Relaxed structures: La2Co3RuGe4

In La2Co3RuGe4, every La atom was replaced by Y, Pr or Nd. Each began in the structure of La2Co3RuGe4, and the atoms and the lattice relaxed within its symmetry.

La2Co3RuGe4 (P-4m2), spin-polarized, relaxed in PBEsol (our DFT code):
{"group": "P-4m2", "cell": {"a": 4.105, "c": 10.127}, "sites": [["Co", "1a", 0, 0, 0], ["Co", "1b", 0.5, 0.5, 0], ["Co", "1c", 0.5, 0.5, 0.5], ["Ge", "2g", 0, 0.5, 0.6197], ["Ge", "2g", 0, 0.5, 0.8901], ["La", "2g", 0, 0.5, 0.2447], ["Ru", "1d", 0, 0, 0.5]]}

Y2Co3RuGe4 (P-4m2), spin-polarized, relaxed in MS0 (VASP):
{"group": "P-4m2", "cell": {"a": 4.044, "c": 9.771}, "sites": [["Co", "1a", 0, 0, 0], ["Co", "1b", 0.5, 0.5, 0], ["Co", "1c", 0.5, 0.5, 0.5], ["Ge", "2g", 0, 0.5, 0.6242], ["Ge", "2g", 0, 0.5, 0.8875], ["Ru", "1d", 0, 0, 0.5], ["Y", "2g", 0, 0.5, 0.2433]]}
